Relaxed surfaces of TiFeB3 (Cmcm)

Miller indices refer to the conventional cell with roughly a = 3.1 Å, b = 17.7 Å, c = 3.0 Å. A slab's termination, or an adsorbate's site, needn't be the most stable one. Unless it was free, the lattice is the bulk crystal's, which may come from another functional.

A (010) slab with O added as an adsorbate (B48Fe16OTi16, net moment 1 μB), relaxed in RPBE with the first 40 atoms held:
81
Lattice="6.0235 0 0 0 12.6588 0 0 0 22.007" pbc="T T F"
Fe 2.259 3.172 6.141
Fe 5.271 3.172 6.141
Fe 2.259 6.322 6.141
Fe 5.271 6.322 6.141
Fe 2.259 9.501 6.141
Fe 5.271 9.501 6.141
Fe 2.259 12.651 6.141
Fe 5.271 12.651 6.141
B 0.753 1.582 6.56
B 3.765 1.582 6.56
B 0.753 4.747 6.557
B 3.765 4.747 6.557
B 0.753 7.912 6.56
B 3.765 7.912 6.56
B 0.753 11.076 6.557
B 3.765 11.076 6.557
B 2.259 1.582 7.524
B 5.271 1.582 7.524
B 2.259 4.747 7.512
B 5.271 4.747 7.512
B 2.259 7.912 7.524
B 5.271 7.912 7.524
B 2.259 11.076 7.512
B 5.271 11.076 7.512
Ti 0.753 0.005 8.425
Ti 3.765 0.005 8.425
Ti 0.753 3.16 8.425
Ti 3.765 3.16 8.425
Ti 0.753 6.334 8.425
Ti 3.765 6.334 8.425
Ti 0.753 9.49 8.425
Ti 3.765 9.49 8.425
B 2.259 1.582 9.311
B 5.271 1.582 9.311
B 2.259 4.747 9.312
B 5.271 4.747 9.312
B 2.259 7.912 9.311
B 5.271 7.912 9.311
B 2.259 11.076 9.312
B 5.271 11.076 9.312
B 0.752 1.582 10.19
B 3.766 1.582 10.19
B 0.751 4.745 10.193
B 3.767 4.745 10.193
B 0.758 7.91 10.213
B 3.759 7.91 10.213
B 0.755 11.079 10.192
B 3.763 11.079 10.192
Ti 2.259 0.011 11.071
Ti 5.271 0.016 11.071
Ti 2.259 3.148 11.063
Ti 5.271 3.155 11.074
Ti 2.259 6.318 11.071
Ti 5.271 6.331 11.104
Ti 2.259 9.492 11.117
Ti 5.271 9.495 11.079
B 0.754 1.583 11.973
B 3.764 1.583 11.973
B 0.753 4.726 11.986
B 3.765 4.726 11.986
B 0.748 7.905 12.011
B 3.77 7.905 12.011
B 0.757 11.11 11.978
B 3.761 11.11 11.978
B 2.259 1.583 12.941
B 5.271 1.581 12.944
B 2.259 4.669 12.899
B 5.271 7.923 12.928
B 2.259 11.102 12.94
B 5.271 11.13 12.945
B 5.271 4.7 12.96
B 2.259 7.925 13.014
Fe 0.753 0.012 13.359
Fe 3.764 0.012 13.359
Fe 0.756 3.151 13.357
Fe 3.762 3.151 13.357
Fe 0.71 6.249 13.418
Fe 3.808 6.249 13.418
Fe 0.653 9.584 13.358
Fe 3.865 9.584 13.358
O 2.259 7.337 14.311

A (010) slab with O added as an adsorbate (B48Fe16OTi16, net moment 1.1 μB), relaxed in RPBE with the first 40 atoms held:
81
Lattice="6.0235 0 0 0 12.6588 0 0 0 22.007" pbc="T T F"
Fe 2.259 3.172 6.141
Fe 5.271 3.172 6.141
Fe 2.259 6.322 6.141
Fe 5.271 6.322 6.141
Fe 2.259 9.501 6.141
Fe 5.271 9.501 6.141
Fe 2.259 12.651 6.141
Fe 5.271 12.651 6.141
B 0.753 1.582 6.56
B 3.765 1.582 6.56
B 0.753 4.747 6.557
B 3.765 4.747 6.557
B 0.753 7.912 6.56
B 3.765 7.912 6.56
B 0.753 11.076 6.557
B 3.765 11.076 6.557
B 2.259 1.582 7.524
B 5.271 1.582 7.524
B 2.259 4.747 7.512
B 5.271 4.747 7.512
B 2.259 7.912 7.524
B 5.271 7.912 7.524
B 2.259 11.076 7.512
B 5.271 11.076 7.512
Ti 0.753 0.005 8.425
Ti 3.765 0.005 8.425
Ti 0.753 3.16 8.425
Ti 3.765 3.16 8.425
Ti 0.753 6.334 8.425
Ti 3.765 6.334 8.425
Ti 0.753 9.49 8.425
Ti 3.765 9.49 8.425
B 2.259 1.582 9.311
B 5.271 1.582 9.311
B 2.259 4.747 9.312
B 5.271 4.747 9.312
B 2.259 7.912 9.311
B 5.271 7.912 9.311
B 2.259 11.076 9.312
B 5.271 11.076 9.312
B 0.752 1.582 10.193
B 3.766 1.582 10.193
B 0.752 4.745 10.195
B 3.765 4.745 10.195
B 0.757 7.912 10.204
B 3.761 7.912 10.204
B 0.752 11.078 10.195
B 3.765 11.078 10.195
Ti 2.259 0.01 11.073
Ti 5.271 0.01 11.079
Ti 2.259 3.155 11.073
Ti 5.271 3.155 11.079
Ti 2.259 6.324 11.086
Ti 5.271 6.328 11.088
Ti 2.259 9.499 11.086
Ti 5.271 9.496 11.088
B 0.755 1.582 11.978
B 3.763 1.582 11.978
B 0.755 4.729 11.994
B 3.763 4.729 11.994
B 0.743 7.912 11.979
B 3.774 7.912 11.979
B 0.755 11.094 11.994
B 3.763 11.094 11.994
B 2.259 1.582 12.943
B 5.271 1.582 12.95
B 2.259 4.717 12.925
B 2.259 7.912 12.934
B 5.271 7.912 12.909
B 2.259 11.107 12.925
B 5.271 4.698 12.963
B 5.271 11.126 12.963
Fe 0.753 0.008 13.366
Fe 3.764 0.008 13.366
Fe 0.753 3.157 13.366
Fe 3.764 3.157 13.366
Fe 0.662 6.279 13.394
Fe 3.855 6.279 13.394
Fe 0.662 9.544 13.394
Fe 3.855 9.544 13.394
O 2.259 7.912 14.331
